Relaxed structures: Fm-3m Ca(100) on Cmcm HfGe2(010)

1 cell of Ca(100) on 1 of HfGe2(010), with [01-1] along [001]; the film is strained by −3.8% and −5.0% in the plane and +6.4% along its normal. The learned potential PET-MAD placed the film on the substrate, for up to three pairs of terminations. DFT then relaxed up to 6 Å on each side of the interface, with the rest of the substrate held and the rest of the film rigid, and the same atoms of each slab alone.

The interface (Ca5Ge8Hf4), relaxed in r2SCAN+rVV10:
17
Lattice="3.7328 0 0 0 3.7797 0 0 0 40.32" pbc="T T F"
Ge 0.933 1.887 6.877
Hf 2.797 3.778 7.037
Ge 2.798 1.887 9.008
Hf 0.933 3.775 9.732
Ge 2.8 0 11.869
Ge 0.933 1.89 11.861
Hf 2.8 1.89 14.018
Ge 0.933 0 14.714
Ge 2.8 0 16.493
Hf 0.933 1.89 17.129
Ge 0.933 0.001 19.373
Ge 2.8 1.89 19.391
Ca 2.799 0.001 21.819
Ca 0.932 1.891 24.957
Ca 2.798 0.001 27.975
Ca 0.928 1.89 30.887
Ca 2.794 3.776 33.717

The strained slab of Fm-3m Ca(100) alone (Ca5), relaxed in r2SCAN+rVV10:
5
Lattice="3.7328 0 0 0 3.7797 0 0 0 25.6" pbc="T T F"
Ca 2.797 0.001 7.163
Ca 0.931 1.891 9.947
Ca 2.798 0.002 12.796
Ca 0.928 1.891 15.709
Ca 2.793 3.777 18.538

The interface (Ca5Ge8Hf4), relaxed in r2SCAN+rVV10:
17
Lattice="3.7328 0 0 0 3.7797 0 0 0 40.32" pbc="T T F"
Ge 2.803 0.011 6.788
Ge 0.933 1.896 6.769
Hf 2.8 1.889 9.076
Ge 0.933 3.778 9.437
Ge 2.8 0 11.331
Hf 0.933 1.89 12.027
Ge 0.933 0 14.176
Ge 2.8 1.89 14.185
Hf 2.8 0 16.328
Ge 0.934 1.89 17.132
Ge 2.801 1.89 19.095
Hf 0.934 0 19.28
Ca 2.802 1.892 21.97
Ca 0.937 0.003 24.957
Ca 2.804 1.894 27.886
Ca 0.934 0.002 30.798
Ca 2.8 1.889 33.628
